Relaxed structures from a DFT study of these cases:
- tetrakis(ethylmethylamido)hafnium adsorbed on a full inhibitor layer of butylphosphonic acid (bound by BuPO3H2 + OH* → PC4H10O3* + H2O; 3.3 per nm²) on amorphous HfO2 with 6.7 OH per nm²
- the reaction [C4H10O3P]H* + Hf(NEtMe)4 → [C4H10O3P]Hf(NEtMe)3* + HNEtMe (Hf(NEtMe)4 = tetrakis(ethylmethylamido)hafnium) at a full inhibitor layer of butylphosphonic acid (bound by BuPO3H2 + OH* → PC4H10O3* + H2O; 3.3 per nm²) on amorphous HfO2 with 6.7 OH per nm²
- the reaction Hf(NEtMe)4 → HfC12H32N4(H)* (in which the surface's O-H bond parts, with what it took from the surface in brackets; Hf(NEtMe)4 = tetrakis(ethylmethylamido)hafnium) at a full inhibitor layer of butylphosphonic acid (bound by BuPO3H2 + OH* → PC4H10O3* + H2O; 3.3 per nm²) on amorphous HfO2 with 6.7 OH per nm²
- the reaction O-H* + Hf(NEtMe)4 → O-Hf(NEtMe)3* + HNEtMe (Hf(NEtMe)4 = tetrakis(ethylmethylamido)hafnium) at a full inhibitor layer of butylphosphonic acid (bound by BuPO3H2 + OH* → PC4H10O3* + H2O; 3.3 per nm²) on amorphous HfO2 with 6.7 OH per nm²
- tetrakis(ethylmethylamido)hafnium adsorbed on a full inhibitor layer of butylphosphonic acid (bound by BuPO3H2 + OH* → PC4H10O3* + H2O; 3.3 per nm²), less one molecule per cell, on amorphous HfO2 with 6.7 OH per nm²
- the reaction Hf(NEtMe)4 → HfC12H32N4(H)* (in which the surface's O-H bond parts, with what it took from the surface in brackets; Hf(NEtMe)4 = tetrakis(ethylmethylamido)hafnium) at a full inhibitor layer of butylphosphonic acid (bound by BuPO3H2 + OH* → PC4H10O3* + H2O; 3.3 per nm²), less one molecule per cell, on amorphous HfO2 with 6.7 OH per nm²
- the reaction O-H* + Hf(NEtMe)4 → O-Hf(NEtMe)3* + HNEtMe (Hf(NEtMe)4 = tetrakis(ethylmethylamido)hafnium) at a full inhibitor layer of butylphosphonic acid (bound by BuPO3H2 + OH* → PC4H10O3* + H2O; 3.3 per nm²), less one molecule per cell, on amorphous HfO2 with 6.7 OH per nm²
- the reaction [C4H9O3P]H* + Hf(NEtMe)4 → [C4H9O3P]Hf(NEtMe)3* + HNEtMe (Hf(NEtMe)4 = tetrakis(ethylmethylamido)hafnium) at a full inhibitor layer of butylphosphonic acid (bound by BuPO3H2 + OH* → PC4H10O3* + H2O; 3.3 per nm²), less one molecule per cell, on amorphous HfO2 with 6.7 OH per nm²

They can include metastable forms and reference structures, such as a clean host or a free molecule. Learned potentials proposed many of the starting structures, and made any amorphous part.

A slab (C24H73Hf29N4O69P3), relaxed in r2SCAN+rVV10 with the first 49 atoms held:
202
Lattice="11.0452 0 0 -0.3012 10.8186 0 0 0 35" pbc="T T F"
H 3.936 6.808 6
O 4.147 7.473 6.655
H 0.503 1.544 7.021
H 2.618 3.776 7.005
O 1.034 0.885 7.479
O 1.971 3.436 7.627
H 6.892 8.544 7.691
O 1.544 9.102 7.869
O 9.528 8.735 8.066
Hf 3.057 7.979 8.209
H 4.377 10.627 8.22
O 2.018 6.307 8.3
O 4.565 9.685 8.311
O 6.901 8.257 8.61
Hf -0.088 9.996 8.559
O 10.165 4.413 8.75
Hf 2.333 1.742 8.914
O 4.261 1.958 8.916
Hf 1.026 4.792 8.981
H 6.879 6.044 8.958
O 9.872 0.572 9.287
O 6.962 5.309 9.578
O 7.571 2.533 9.751
Hf 8.725 8.243 9.782
O 1.72 0.124 9.932
Hf 5.617 9.168 10.042
O 1.548 3.061 10.13
Hf 8.717 4.309 10.109
O 3.958 7.954 10.117
Hf 5.618 2.347 10.356
O 9.403 6.454 10.389
O 10.53 9.066 10.431
O 5.564 0.263 10.567
Hf 8.797 1.012 10.78
O 7.66 9.826 10.836
O 0.983 5.385 10.872
O 5.046 4.194 10.951
O 6.887 7.56 10.973
O 9.74 2.813 11.216
Hf 6.206 5.764 11.69
O 1.466 8.172 11.661
Hf 0.733 10.249 11.7
Hf -0.152 6.857 11.828
Hf 0.517 3.438 11.92
O 7.726 4.499 11.956
O 4.279 2.079 12.061
O 6.846 1.814 12.203
Hf 3.387 7.977 12.179
O 5.192 9.052 12.168
O 9.959 0.16 12.256
O 0.978 1.472 12.323
O 4.211 6.099 12.386
O 10.324 5.028 12.606
O 2.816 10.155 12.565
Hf 5.13 0.288 12.67
Hf 7.396 8.683 12.725
Hf 4.004 3.997 12.76
O 9.413 8.094 12.758
O 2.117 3.816 13.192
O 6.819 6.823 13.391
O 6.695 10.449 13.45
Hf 7.447 3.087 13.637
O 0.453 9.89 13.698
O 0.393 6.872 13.905
Hf 10.81 1.07 13.984
O 5.62 4.098 13.965
O 8.869 1.754 14.195
O -0.025 3.146 14.258
O 3.084 8.054 14.252
O 4.401 0.176 14.59
O 8.28 4.754 14.609
Hf 10.259 5.113 14.598
Hf 10.163 8.568 14.717
O 7.934 8.724 14.807
Hf 2.209 10.105 14.775
H 4.787 7.018 14.934
O 1.606 1.156 15.027
Hf 7.951 0.115 15.08
O 6.584 1.794 15.115
O 3.224 5.123 15.113
Hf 1.832 3.31 15.342
Hf 7.466 6.606 15.315
O 9.641 10.509 15.346
Hf 1.937 6.822 15.421
O 5.356 6.597 15.595
O 9.496 6.82 15.631
O 3.785 2.732 15.676
O 0.83 5.119 15.778
O 0.953 8.625 15.797
Hf 4.943 4.525 16.043
Hf 5.026 1.192 16.258
O 6.293 10.491 16.559
O 6.907 5.13 16.707
O 2.962 10.482 16.834
H 7.524 4.4 16.866
H 6.31 9.598 16.932
O 9.612 3.369 17.202
O 5.717 2.94 17.288
O 1.089 2.983 17.265
O 7.151 7.779 17.279
O 2.608 6.97 17.357
H 6.258 7.545 17.708
H 10.482 8.986 17.849
O 4.216 5.113 17.885
H 0.611 5.609 17.884
H 7.831 7.592 17.939
H 5.283 2.989 18.147
P 10.855 3.401 18.06
H 7.059 1.503 18.211
H 9.012 5.528 18.214
H 10.364 10.695 18.196
O 4.755 0.795 18.32
P 3.726 6.508 18.308
H 8.704 0.941 18.386
O 4.855 7.541 18.358
H 8.953 9.659 18.443
P 3.21 10.72 18.351
C 10.039 9.708 18.539
H 2.004 1.659 18.628
C 0.035 5.106 18.653
H 9.952 6.933 18.678
H 4.132 8.728 18.791
C 7.793 1.183 18.941
C 9.779 5.876 18.913
H 6.7 10.023 19.003
H 8.531 3.024 19.108
C 2.248 0.772 19.217
O 3.445 9.423 19.151
H 1.349 0.167 19.254
O 10.772 2.497 19.329
H 0.654 5.108 19.548
H 6.336 3.476 19.671
C 6.979 10.802 19.714
N 8.14 2.363 19.783
H 7.156 6.012 19.804
H 0.525 9.118 19.918
H 4.351 2.353 19.974
C 3.09 6.372 19.984
C 10.504 9.404 19.955
H 2.505 5.453 20.051
H 2.411 7.213 20.153
H 6.383 0.226 20.279
C 9.25 5.78 20.339
H 7.95 7.521 20.267
H 9.987 8.502 20.322
C 6.972 2.987 20.412
H 2.929 3.272 20.413
H 7.72 10.384 20.397
C 7.89 6.449 20.489
C 2.705 1.149 20.637
H 9.187 4.728 20.643
C 3.546 2.417 20.706
H 4.876 5.511 20.832
H 6.408 2.234 20.95
H 4.825 7.26 20.906
N 10.34 10.469 20.933
Hf 9.901 1.565 21.045
H 0.644 4.045 21.044
H 9.972 6.236 21.026
C 4.211 6.362 21.024
H 3.259 0.317 21.089
H 7.294 3.741 21.128
H 1.812 1.289 21.253
H 7.493 6.359 21.503
C 4.135 2.623 22.092
H 4.746 3.526 22.148
C 0.654 3.869 22.115
H 0.962 9.825 22.078
C -0.117 10.011 22.187
H 5.797 10.434 22.309
H 4.765 1.773 22.371
N 10.949 2.671 22.429
H 1.702 3.797 22.424
H 8.257 9.884 22.433
N 8.478 1.142 22.521
C 3.692 6.289 22.454
H 10.465 9.071 22.524
H 0.232 4.757 22.615
H 3.073 5.395 22.573
H 3.033 7.145 22.638
H 3.358 2.699 22.851
H -0.251 10.743 22.986
H 8.364 3.169 23.068
C 7.829 10.66 23.073
H 6.825 2.316 23.22
C 7.911 2.208 23.329
H 5.474 5.41 23.328
C 6.337 10.382 23.257
H 5.439 7.171 23.382
C 4.821 6.275 23.474
H 6.198 9.38 23.669
C 10.942 2.434 23.869
H 6.176 0.266 23.951
H 1.764 1.324 23.972
H 10.281 1.592 24.074
H 8.31 10.541 24.064
H 8.105 2.044 24.402
H 10.507 3.306 24.384
C 1.262 2.145 24.49
H 1.92 3.015 24.467
H 4.442 6.234 24.497
H 1.137 1.863 25.537

A slab (C21H64Hf29N3O69P3), relaxed in r2SCAN+rVV10 with the first 49 atoms held:
189
Lattice="11.0452 0 0 -0.3012 10.8186 0 0 0 35" pbc="T T F"
H 3.936 6.808 6
O 4.147 7.473 6.655
H 0.503 1.544 7.021
H 2.618 3.776 7.005
O 1.034 0.885 7.479
O 1.971 3.436 7.627
H 6.892 8.544 7.691
O 1.544 9.102 7.869
O 9.528 8.735 8.066
Hf 3.057 7.979 8.209
H 4.377 10.627 8.22
O 2.018 6.307 8.3
O 4.565 9.685 8.311
O 6.901 8.257 8.61
Hf -0.088 9.996 8.559
O 10.165 4.413 8.75
Hf 2.333 1.742 8.914
O 4.261 1.958 8.916
Hf 1.026 4.792 8.981
H 6.879 6.044 8.958
O 9.872 0.572 9.287
O 6.962 5.309 9.578
O 7.571 2.533 9.751
Hf 8.725 8.243 9.782
O 1.72 0.124 9.932
Hf 5.617 9.168 10.042
O 1.548 3.061 10.13
Hf 8.717 4.309 10.109
O 3.958 7.954 10.117
Hf 5.618 2.347 10.356
O 9.403 6.454 10.389
O 10.53 9.066 10.431
O 5.564 0.263 10.567
Hf 8.797 1.012 10.78
O 7.66 9.826 10.836
O 0.983 5.385 10.872
O 5.046 4.194 10.951
O 6.887 7.56 10.973
O 9.74 2.813 11.216
Hf 6.206 5.764 11.69
O 1.466 8.172 11.661
Hf 0.733 10.249 11.7
Hf -0.152 6.857 11.828
Hf 0.517 3.438 11.92
O 7.726 4.499 11.956
O 4.279 2.079 12.061
O 6.846 1.814 12.203
Hf 3.387 7.977 12.179
O 5.192 9.052 12.168
O 9.947 0.16 12.263
O 0.979 1.455 12.302
O 4.209 6.099 12.378
O 10.347 5.029 12.649
O 2.823 10.158 12.581
Hf 5.143 0.295 12.677
Hf 7.396 8.69 12.723
Hf 4.021 4.008 12.756
O 9.406 8.092 12.76
O 2.142 3.779 13.172
O 6.772 6.852 13.39
O 6.699 10.449 13.461
Hf 7.45 3.089 13.634
O 0.454 9.881 13.694
O 0.389 6.885 13.922
Hf 10.82 1.063 13.972
O 5.617 4.069 13.977
O 8.88 1.766 14.219
O 0.009 3.125 14.2
O 3.106 8.048 14.245
O 8.212 4.823 14.531
O 4.437 0.174 14.612
Hf 10.217 5.059 14.684
Hf 10.172 8.551 14.716
O 7.935 8.727 14.817
Hf 2.228 10.106 14.751
H 4.765 6.991 14.943
O 1.64 1.15 14.992
Hf 7.964 0.124 15.089
O 6.578 1.786 15.096
O 3.263 5.081 15.062
Hf 1.873 3.312 15.266
Hf 7.445 6.631 15.3
O 9.653 10.51 15.346
Hf 1.934 6.824 15.387
O 5.336 6.582 15.612
O 9.482 6.819 15.655
O 3.787 2.712 15.785
O 0.891 5.105 15.756
O 0.968 8.623 15.797
Hf 4.964 4.499 16.054
Hf 5.063 1.182 16.299
O 9.661 3.842 16.549
O 6.913 5.149 16.709
O 6.411 10.589 16.691
H 7.545 4.423 16.822
O 2.969 10.456 16.799
O 0.923 2.915 17.142
H 6.45 9.713 17.104
O 5.826 2.905 17.296
O 2.582 6.914 17.339
O 7.06 7.812 17.302
P 10.633 3.483 17.661
H 6.165 7.559 17.7
H 9.531 8.947 17.829
O 4.202 5.066 17.893
H 7.71 7.583 17.978
H 10.121 10.571 18.044
H 0.614 5.543 18.102
H 8.922 5.593 18.113
H 5.512 3.018 18.198
P 3.663 6.441 18.319
P 3.145 10.679 18.317
O 4.686 0.757 18.366
H 1.845 1.581 18.536
O 4.77 7.489 18.463
C 9.542 9.782 18.534
O 10.016 2.424 18.631
C -0.128 4.966 18.654
H 8.507 10.127 18.656
H 9.91 6.861 18.796
H 4.021 8.663 18.813
C 9.649 5.803 18.901
H 1.25 0.025 19.113
C 2.108 0.697 19.126
O 3.311 9.376 19.119
H 0.329 4.675 19.603
H 6.939 5.745 19.586
H 7.415 2.885 19.734
H 0.112 8.937 19.682
H 6.062 1.764 19.782
H 2.273 5.362 19.909
C 2.903 6.254 19.937
C 10.148 9.353 19.86
H 4.166 2.289 20.051
H 2.242 7.115 20.078
H 6.273 9.531 20.13
H 7.608 7.257 20.208
C 8.996 5.575 20.261
H 9.558 8.525 20.289
Hf 9.703 1.445 20.383
C 6.887 2.164 20.373
H 2.734 3.19 20.446
C 7.598 6.17 20.35
H 8.946 4.501 20.467
C 2.491 1.048 20.574
C 3.323 2.314 20.74
H 5.011 10.636 20.653
N 7.79 1.109 20.794
N 10.21 10.442 20.818
H 4.575 5.303 20.918
H 3.025 0.205 21.026
H 9.636 5.997 21.046
H 4.563 7.049 21.047
C 5.858 10.048 20.999
C 3.916 6.167 21.075
H 1.573 1.144 21.162
H 6.479 2.719 21.232
H 0.888 3.245 21.175
H 7.141 5.986 21.326
C 7.209 0.103 21.666
H 5.483 9.295 21.698
H 0.76 9.594 21.918
N 10.08 2.649 21.97
H 7.724 10.298 22.044
C 0.263 3.413 22.055
H 0.061 4.493 22.11
C -0.255 9.996 22.067
C 3.823 2.457 22.17
H 4.394 3.375 22.312
H 4.473 1.617 22.43
C 3.251 6.064 22.441
H 6.761 0.601 22.544
H 2.654 5.146 22.488
H 10.19 9.192 22.521
H 2.543 6.894 22.555
H 0.108 -0.001 22.781
H 8.175 2.621 22.809
H 2.996 2.464 22.884
H 0.87 3.146 22.929
C 9.18 2.953 23.076
H 9.132 4.046 23.21
H 4.978 5.271 23.491
C 4.259 6.089 23.581
H 4.826 7.024 23.576
H 9.555 1.21 24.3
C 9.583 2.298 24.393
H 3.773 5.998 24.554
H 10.59 2.588 24.7
H 8.897 2.59 25.192
